Relaxed structures from a DFT study of an N vacancy near the interface of pseudomorphic Al0.25Ga0.75N on GaN(0001)

They can include metastable forms and reference structures, such as a clean host or a free molecule. Learned potentials proposed many of the starting structures, and made any amorphous part.

A periodic cell (Al40Ga280N319, charge +3), relaxed in HSE06:
639
Lattice="12.7344 11.0283 0 -12.7344 11.0283 0 0 0 25.7721" pbc="T T T"
N 0.001 1.84 0.721
N -4.778 4.594 0.713
N -1.59 4.594 0.718
N 1.59 4.593 0.721
N 4.775 4.593 0.721
N -6.369 7.353 0.672
N -3.185 7.354 0.714
N -0.001 7.352 0.672
N 3.182 7.354 0.718
N 6.365 7.352 0.672
N -11.141 10.11 0.721
N -7.963 10.11 0.721
N -4.775 10.109 0.719
N -1.595 10.108 0.713
N 1.592 10.108 0.712
N 4.772 10.108 0.712
N 7.96 10.108 0.713
N 11.14 10.109 0.719
N -9.552 12.867 0.679
N -6.37 12.868 0.721
N -3.186 12.866 0.672
N -0.002 12.869 0.712
N 3.182 12.866 0.667
N 6.366 12.869 0.712
N 9.551 12.866 0.672
N -4.78 15.622 0.718
N -1.591 15.623 0.713
N 1.589 15.623 0.712
N 4.776 15.623 0.712
N -3.185 18.383 0.714
N -0.001 18.382 0.672
N 3.182 18.384 0.718
Ga -3.186 3.671 1.34
Ga 3.182 3.671 1.35
Ga -4.781 6.436 1.339
Ga -1.589 6.437 1.341
Ga 1.585 6.437 1.344
Ga 4.779 6.437 1.344
Ga -6.368 9.184 1.344
Ga -0.001 9.186 1.338
Ga 6.365 9.186 1.338
Ga -11.139 11.95 1.35
Ga -7.965 11.95 1.35
Ga -4.771 11.95 1.344
Ga -1.597 11.95 1.338
Ga 1.596 11.951 1.336
Ga 4.769 11.951 1.336
Ga 7.961 11.95 1.338
Ga 11.136 11.95 1.344
Ga -3.183 14.699 1.34
Ga 3.182 14.698 1.337
Ga -4.781 17.465 1.341
Ga -1.588 17.464 1.339
Ga 1.585 17.463 1.34
Ga 4.779 17.463 1.34
Ga -0.001 20.212 1.344
Ga -0.001 3.677 1.359
Ga -9.552 9.19 1.359
Ga -3.183 9.19 1.353
Ga 3.182 9.192 1.351
Ga 9.548 9.19 1.353
Ga -6.368 14.705 1.359
Ga -0.001 14.704 1.35
Ga 6.365 14.704 1.35
N -3.185 3.674 3.295
N 0 3.676 3.312
N 3.182 3.673 3.307
N -4.778 6.434 3.295
N -1.591 6.435 3.296
N 1.589 6.433 3.3
N 4.776 6.433 3.3
N -9.552 9.192 3.312
N -6.37 9.189 3.3
N -3.185 9.19 3.303
N -0.001 9.188 3.294
N 3.182 9.191 3.302
N 6.366 9.188 3.294
N 9.549 9.19 3.303
N -11.14 11.949 3.307
N -7.964 11.949 3.307
N -4.776 11.949 3.3
N -1.595 11.948 3.293
N 1.592 11.949 3.292
N 4.772 11.949 3.292
N 7.96 11.948 3.293
N 11.141 11.949 3.3
N -6.37 14.704 3.312
N -3.185 14.703 3.295
N -0.001 14.704 3.301
N 3.182 14.702 3.292
N 6.366 14.704 3.301
N -4.778 17.463 3.296
N -1.591 17.463 3.295
N 1.589 17.462 3.295
N 4.776 17.462 3.295
N 0 20.217 3.3
Ga -0.001 1.836 3.938
Ga -4.777 4.596 3.928
Ga -1.596 4.597 3.93
Ga 1.592 4.597 3.938
Ga 4.772 4.597 3.938
Ga -6.369 7.35 3.933
Ga -3.185 7.351 3.929
Ga -0.002 7.354 3.933
Ga 3.182 7.354 3.93
Ga 6.367 7.354 3.933
Ga -11.145 10.11 3.938
Ga -7.959 10.11 3.938
Ga -4.776 10.109 3.93
Ga -1.591 10.11 3.928
Ga 1.59 10.111 3.928
Ga 4.775 10.111 3.928
Ga 7.956 10.11 3.928
Ga 11.141 10.109 3.93
Ga -9.552 12.867 3.946
Ga -6.368 12.865 3.938
Ga -3.183 12.867 3.932
Ga 0 12.865 3.927
Ga 3.182 12.866 3.93
Ga 6.365 12.865 3.927
Ga 9.548 12.867 3.932
Ga -4.773 15.625 3.93
Ga -1.592 15.624 3.928
Ga 1.592 15.622 3.928
Ga 4.773 15.622 3.928
Ga -3.184 18.38 3.929
Ga -0.001 18.379 3.933
Ga 3.182 18.377 3.929
N 0.002 1.835 5.902
N -4.777 4.595 5.886
N -1.595 4.596 5.888
N 1.595 4.595 5.902
N 4.77 4.595 5.902
N -6.369 7.351 5.889
N -3.185 7.352 5.887
N -0.002 7.353 5.889
N 3.182 7.355 5.888
N 6.367 7.353 5.889
N -11.145 10.113 5.902
N -7.959 10.113 5.902
N -4.775 10.108 5.888
N -1.592 10.11 5.886
N 1.59 10.111 5.886
N 4.774 10.111 5.886
N 7.957 10.11 5.886
N 11.14 10.108 5.888
N -9.552 12.867 5.911
N -6.371 12.864 5.902
N -3.184 12.867 5.889
N -0.001 12.866 5.885
N 3.182 12.866 5.886
N 6.365 12.866 5.885
N 9.548 12.867 5.889
N -4.775 15.625 5.888
N -1.593 15.623 5.886
N 1.591 15.623 5.886
N 4.774 15.623 5.886
N -3.184 18.38 5.887
N -0.001 18.379 5.889
N 3.182 18.378 5.888
Ga -3.188 3.677 6.517
Ga -0.006 3.679 6.516
Ga 3.182 3.675 6.534
Ga -4.776 6.431 6.517
Ga -1.594 6.435 6.518
Ga 1.591 6.44 6.516
Ga 4.774 6.44 6.516
Ga -9.552 9.184 6.516
Ga -6.363 9.187 6.516
Ga -3.182 9.19 6.517
Ga 0 9.194 6.517
Ga 3.182 9.195 6.517
Ga 6.365 9.194 6.517
Ga 9.547 9.19 6.517
Ga -11.143 11.948 6.534
Ga -7.961 11.948 6.534
Ga -4.771 11.944 6.516
Ga -1.59 11.947 6.517
Ga 1.591 11.948 6.517
Ga 4.774 11.948 6.517
Ga 7.955 11.947 6.517
Ga 11.135 11.944 6.516
Ga -6.363 14.708 6.516
Ga -3.182 14.705 6.517
Ga 0 14.703 6.517
Ga 3.182 14.703 6.517
Ga 6.365 14.703 6.517
Ga -4.775 17.463 6.518
Ga -1.594 17.46 6.517
Ga 1.59 17.458 6.517
Ga 4.774 17.458 6.517
Ga -0.007 20.215 6.516
N -3.186 3.676 8.477
N -0.007 3.68 8.479
N 3.182 3.67 8.521
N -4.775 6.431 8.477
N -1.593 6.435 8.478
N 1.59 6.441 8.476
N 4.774 6.441 8.476
N -9.552 9.183 8.479
N -6.363 9.186 8.476
N -3.183 9.19 8.48
N -0.001 9.194 8.476
N 3.182 9.193 8.479
N 6.365 9.194 8.476
N 9.547 9.19 8.48
N -4.77 11.944 8.476
N -1.59 11.948 8.476
N 1.591 11.948 8.475
N 4.774 11.948 8.475
N 7.955 11.948 8.476
N 11.135 11.944 8.476
N -11.138 11.951 8.521
N -7.966 11.951 8.521
N -6.362 14.708 8.479
N -3.183 14.704 8.477
N -0.001 14.704 8.478
N 3.182 14.704 8.476
N 6.365 14.704 8.478
N -4.776 17.463 8.478
N -1.595 17.46 8.477
N 1.59 17.459 8.477
N 4.775 17.459 8.477
N -0.007 20.214 8.476
Ga -0.022 1.844 9.093
Ga -4.779 4.594 9.107
Ga -1.603 4.601 9.106
Ga 1.575 4.611 9.093
Ga 4.79 4.611 9.093
Ga -6.366 7.344 9.103
Ga -3.186 7.352 9.107
Ga -0.005 7.36 9.103
Ga 3.182 7.359 9.106
Ga 6.37 7.36 9.103
Ga -11.149 10.088 9.093
Ga -7.955 10.088 9.093
Ga -4.772 10.107 9.106
Ga -1.59 10.112 9.107
Ga 1.59 10.114 9.107
Ga 4.775 10.114 9.107
Ga 7.955 10.112 9.107
Ga 11.137 10.107 9.106
Ga -9.552 12.867 9.136
Ga -6.347 12.873 9.093
Ga -3.176 12.867 9.102
Ga 0.002 12.865 9.107
Ga 3.182 12.866 9.105
Ga 6.363 12.865 9.107
Ga 9.541 12.867 9.103
Ga -4.766 15.629 9.106
Ga -1.591 15.622 9.107
Ga 1.592 15.62 9.107
Ga 4.772 15.62 9.107
Ga -3.184 18.38 9.107
Ga -0.003 18.372 9.103
Ga 3.182 18.367 9.106
N -0.033 1.845 11.059
N -4.776 4.594 11.068
N -1.601 4.6 11.07
N 1.569 4.62 11.06
N 4.796 4.62 11.06
N -6.367 7.341 11.063
N -3.187 7.35 11.069
N -0.009 7.361 11.064
N 3.182 7.353 11.072
N 6.374 7.361 11.064
N -11.153 10.079 11.059
N -7.951 10.078 11.059
N -4.778 10.109 11.071
N -1.592 10.114 11.069
N 1.588 10.113 11.069
N 4.777 10.113 11.069
N 7.957 10.114 11.069
N 11.142 10.109 11.071
N -6.337 12.874 11.059
N -3.175 12.869 11.063
N 0.003 12.864 11.068
N 3.182 12.866 11.063
N 6.362 12.864 11.068
N 9.54 12.869 11.063
N -4.769 15.628 11.07
N -1.593 15.622 11.068
N 1.594 15.622 11.068
N 4.771 15.622 11.068
N -3.183 18.378 11.069
N -0.003 18.37 11.063
N 3.182 18.371 11.07
N -9.552 12.867 11.261
Ga 3.182 3.789 11.632
Ga -11.241 11.891 11.632
Ga -7.863 11.891 11.632
Ga -3.192 3.675 11.7
Ga -0.017 3.686 11.686
Ga -4.775 6.427 11.7
Ga -1.596 6.439 11.7
Ga 1.578 6.464 11.699
Ga 4.787 6.464 11.699
Ga -9.552 9.171 11.686
Ga -6.35 9.164 11.698
Ga -3.178 9.188 11.689
Ga -0.002 9.198 11.701
Ga 3.182 9.201 11.69
Ga 6.367 9.198 11.701
Ga 9.543 9.188 11.689
Ga -4.745 11.944 11.698
Ga -1.585 11.95 11.701
Ga 7.95 11.95 11.701
Ga 11.109 11.944 11.698
Ga 1.595 11.951 11.702
Ga 4.77 11.951 11.702
Ga -6.352 14.714 11.686
Ga -3.178 14.704 11.7
Ga 0.002 14.702 11.69
Ga 3.182 14.699 11.702
Ga 6.363 14.702 11.69
Ga -4.774 17.468 11.7
Ga -1.594 17.455 11.7
Ga 1.588 17.452 11.701
Ga 4.777 17.452 11.701
Ga -0.02 20.192 11.698
Al -9.552 12.867 13.497
N 0 3.676 13.646
N 3.182 3.674 13.644
N -9.552 9.192 13.646
N -3.183 9.19 13.644
N 3.182 9.193 13.643
N 9.548 9.19 13.644
N -11.141 11.949 13.644
N -7.963 11.949 13.644
N -6.37 14.704 13.646
N -0.001 14.704 13.643
N 6.366 14.704 13.643
N -3.184 3.642 13.667
N -4.805 6.448 13.666
N -1.564 6.45 13.667
N 1.559 6.454 13.669
N 4.806 6.454 13.669
N -6.367 9.152 13.669
N -0.002 9.159 13.666
N 6.366 9.159 13.666
N -4.743 11.965 13.669
N -1.62 11.966 13.665
N 1.622 11.965 13.666
N 4.743 11.965 13.666
N 7.985 11.966 13.665
N 11.108 11.965 13.669
N -3.186 14.671 13.667
N 3.182 14.669 13.666
N -4.806 17.478 13.667
N -1.564 17.477 13.666
N 1.562 17.478 13.667
N 4.803 17.478 13.667
N -0.003 20.18 13.669
Ga -0.015 1.844 14.255
Ga -4.782 4.592 14.279
Ga -1.602 4.6 14.28
Ga 1.579 4.605 14.255
Ga 4.786 4.605 14.255
Al -6.367 7.34 14.26
Ga -3.187 7.353 14.279
Al -0.01 7.362 14.26
Ga 3.182 7.365 14.274
Al 6.374 7.362 14.26
Ga -11.146 10.094 14.255
Ga -7.958 10.094 14.255
Ga -4.768 10.104 14.274
Ga -1.593 10.112 14.279
Ga 1.591 10.114 14.28
Ga 4.773 10.114 14.28
Ga 7.957 10.112 14.279
Ga 11.133 10.104 14.274
Ga -6.355 12.872 14.255
Al -3.173 12.87 14.26
Ga 0.004 12.869 14.28
Al 3.182 12.866 14.267
Ga 6.361 12.869 14.28
Al 9.538 12.87 14.26
Ga -4.768 15.628 14.28
Ga -1.587 15.62 14.279
Ga 1.591 15.617 14.28
Ga 4.774 15.617 14.28
Ga -3.182 18.381 14.279
Al -0.002 18.368 14.26
Ga 3.182 18.369 14.28
N -0.009 1.879 16.229
N -4.807 4.575 16.238
N -1.558 4.575 16.241
N 1.552 4.582 16.229
N 4.813 4.582 16.229
N -6.369 7.335 16.159
N -3.189 7.386 16.239
N -0.017 7.362 16.159
N 3.182 7.387 16.241
N 6.382 7.362 16.159
N -11.112 10.083 16.229
N -7.992 10.083 16.229
N -4.749 10.092 16.24
N -1.627 10.097 16.238
N 1.619 10.092 16.239
N 4.746 10.092 16.239
N 7.992 10.097 16.238
N 11.113 10.092 16.24
N -6.361 12.907 16.229
N -3.171 12.874 16.159
N 0.003 12.902 16.238
N 3.182 12.865 16.164
N 6.361 12.902 16.238
N 9.536 12.874 16.159
N -4.812 15.603 16.241
N -1.562 15.603 16.238
N 1.562 15.605 16.239
N 4.803 15.605 16.239
N -3.181 18.414 16.239
N 0 18.363 16.159
N 3.182 18.421 16.241
Ga -3.193 3.674 16.848
Ga -4.778 6.423 16.848
Ga -1.596 6.44 16.848
Ga 1.554 6.507 16.85
Ga 4.811 6.507 16.85
Ga -6.325 9.122 16.85
Al -3.175 9.185 16.842
Ga -0.006 9.199 16.847
Al 3.182 9.205 16.842
Ga 6.371 9.199 16.847
Al 9.54 9.185 16.842
Ga -4.696 11.943 16.85
Ga 11.061 11.943 16.85
Ga -1.582 11.954 16.847
Ga 1.601 11.954 16.846
Ga 4.764 11.954 16.846
Ga 7.947 11.954 16.847
Ga -3.177 14.702 16.848
Al 0.002 14.703 16.841
Ga 3.182 14.691 16.846
Al 6.362 14.703 16.841
Ga -4.774 17.468 16.848
Ga -1.592 17.452 16.848
Ga 1.588 17.452 16.848
Ga 4.777 17.452 16.848
Ga -0.044 20.15 16.85
Al -0.016 3.685 16.859
Al -9.552 9.172 16.859
Al -6.353 14.714 16.859
Ga 3.182 4.072 16.981
Ga -11.486 11.75 16.981
Ga -7.618 11.75 16.981
N -0.001 3.677 18.739
N -9.552 9.191 18.739
N -3.187 9.192 18.732
N 3.182 9.188 18.732
N 9.552 9.192 18.732
N -6.368 14.705 18.739
N -0.001 14.704 18.732
N 6.366 14.704 18.732
N -3.184 3.639 18.802
N 3.182 3.645 18.804
N 1.558 6.449 18.799
N 4.807 6.449 18.799
N -4.809 6.452 18.801
N -1.561 6.453 18.801
N -6.372 9.155 18.799
N -0.002 9.153 18.8
N 6.367 9.153 18.8
N -11.117 11.963 18.804
N -7.987 11.963 18.804
N -4.747 11.968 18.799
N -1.626 11.966 18.8
N 1.623 11.965 18.801
N 4.742 11.965 18.801
N 7.991 11.966 18.8
N 11.112 11.968 18.799
N -3.185 14.667 18.802
N 3.182 14.667 18.801
N -4.809 17.481 18.801
N -1.561 17.48 18.801
N 1.558 17.481 18.802
N 4.807 17.481 18.802
N 0.002 20.183 18.799
Ga -4.789 4.59 19.415
Ga -1.603 4.601 19.42
Al -6.367 7.342 19.416
Ga -3.188 7.362 19.415
Al -0.009 7.361 19.416
Ga 3.182 7.371 19.421
Al 6.374 7.361 19.416
Ga -4.763 10.101 19.421
Ga -1.599 10.107 19.414
Ga 1.597 10.109 19.413
Ga 4.768 10.109 19.413
Ga 7.963 10.107 19.414
Ga 11.127 10.101 19.421
Al -9.552 12.867 19.407
Al -3.174 12.87 19.416
Ga 0.002 12.875 19.413
Al 3.182 12.866 19.41
Ga 6.362 12.875 19.413
Al 9.539 12.87 19.416
Ga -4.767 15.629 19.42
Ga -1.581 15.618 19.415
Ga 1.584 15.614 19.413
Ga 4.78 15.614 19.413
Ga -3.182 18.39 19.415
Al -0.002 18.37 19.416
Ga 3.182 18.369 19.42
Ga -0.036 1.87 19.452
Ga 1.546 4.61 19.452
Ga 4.819 4.61 19.452
Ga -11.134 10.063 19.452
Ga -7.97 10.063 19.452
Ga -6.333 12.898 19.452
N -6.369 7.355 21.299
N 0 7.35 21.298
N 6.365 7.35 21.298
N -9.552 12.867 21.279
N -3.188 12.866 21.298
N 3.182 12.866 21.296
N 9.552 12.866 21.298
N -0.001 18.383 21.299
N 0 1.876 21.38
N -4.808 4.577 21.366
N -1.559 4.576 21.369
N 1.558 4.575 21.38
N 4.806 4.575 21.38
N -3.185 7.39 21.366
N 3.182 7.387 21.368
N -11.11 10.092 21.38
N -7.994 10.092 21.38
N -4.746 10.092 21.368
N -1.626 10.091 21.366
N 1.623 10.09 21.365
N 4.742 10.089 21.365
N 7.991 10.091 21.366
N 11.111 10.092 21.368
N -6.37 12.905 21.38
N -0.002 12.904 21.365
N 6.367 12.904 21.365
N -4.81 15.604 21.369
N -1.562 15.605 21.366
N 1.558 15.606 21.366
N 4.807 15.606 21.366
N -3.185 18.418 21.366
N 3.182 18.42 21.369
Ga -3.188 3.668 21.981
Al -0.008 3.68 21.996
Ga 3.182 3.666 21.992
Ga -4.784 6.436 21.979
Ga -1.587 6.44 21.982
Ga 1.582 6.447 21.99
Ga 4.783 6.447 21.99
Al -9.552 9.182 21.996
Ga -6.361 9.176 21.99
Al -3.182 9.19 21.98
Ga -0.001 9.184 21.978
Al 3.182 9.194 21.978
Ga 6.365 9.184 21.978
Al 9.547 9.19 21.98
Ga -4.76 11.948 21.99
Ga 11.125 11.948 21.99
Ga -11.135 11.953 21.992
Ga -7.969 11.953 21.992
Ga -1.598 11.952 21.978
Ga 1.599 11.953 21.975
Ga 4.766 11.953 21.975
Ga 7.962 11.952 21.978
Al -6.362 14.709 21.996
Ga -3.182 14.696 21.981
Al 0 14.704 21.977
Ga 3.182 14.694 21.976
Al 6.365 14.704 21.977
Ga -4.783 17.468 21.982
Ga -1.586 17.464 21.979
Ga 1.582 17.462 21.981
Ga 4.783 17.462 21.981
Ga -0.008 20.204 21.99
N -3.184 3.637 23.931
N 3.182 3.634 23.934
N -0.001 3.676 23.877
N -4.811 6.454 23.929
N -1.559 6.453 23.931
N 1.557 6.452 23.935
N 4.808 6.452 23.935
N -0.002 9.15 23.928
N 6.366 9.15 23.928
N -9.552 9.191 23.877
N -6.369 9.152 23.935
N -3.186 9.191 23.867
N 3.182 9.189 23.866
N 9.551 9.191 23.867
N -11.107 11.969 23.934
N -7.997 11.969 23.934
N -4.744 11.967 23.935
N -1.628 11.967 23.928
N 1.624 11.967 23.927
N 4.74 11.967 23.927
N 7.993 11.967 23.928
N 11.109 11.967 23.935
N -6.369 14.704 23.877
N -3.186 14.665 23.931
N -0.002 14.705 23.866
N 3.182 14.665 23.927
N 6.366 14.705 23.866
N -4.811 17.481 23.931
N -1.558 17.482 23.929
N 1.557 17.482 23.93
N 4.808 17.482 23.93
N 0 20.181 23.935
Ga -0.002 1.844 24.547
Ga -4.783 4.593 24.537
Ga -1.591 4.594 24.543
Ga 1.585 4.594 24.547
Ga 4.779 4.594 24.547
Al -6.369 7.351 24.549
Ga -3.186 7.358 24.538
Al -0.003 7.354 24.549
Ga 3.182 7.361 24.543
Al 6.367 7.354 24.549
Ga -11.14 10.106 24.547
Ga -7.964 10.106 24.547
Ga -4.77 10.106 24.544
Ga -1.597 10.107 24.536
Ga 1.595 10.108 24.535
Ga 4.77 10.108 24.535
Ga 7.962 10.107 24.536
Ga 11.135 10.106 24.544
Ga -6.367 12.872 24.547
Al -3.183 12.867 24.548
Ga 0 12.872 24.535
Al 3.182 12.866 24.542
Ga 6.365 12.872 24.535
Al 9.548 12.867 24.548
Ga -4.778 15.622 24.543
Ga -1.587 15.621 24.537
Ga 1.586 15.619 24.535
Ga 4.778 15.619 24.535
Ga -3.184 18.386 24.538
Al -0.001 18.379 24.549
Ga 3.182 18.382 24.542
Al -9.552 12.867 24.559
